Relaxed crystal structures

AuThN (R-3m), relaxed in r2SCAN+rVV10:
{"group": "R-3m", "cell": {"a": 4.003, "c": 26.747}, "sites": [["Th", "6c", 0, 0, 0.2216], ["N", "6c", 0, 0, 0.1329], ["Au", "6c", 0, 0, 0.363]]}
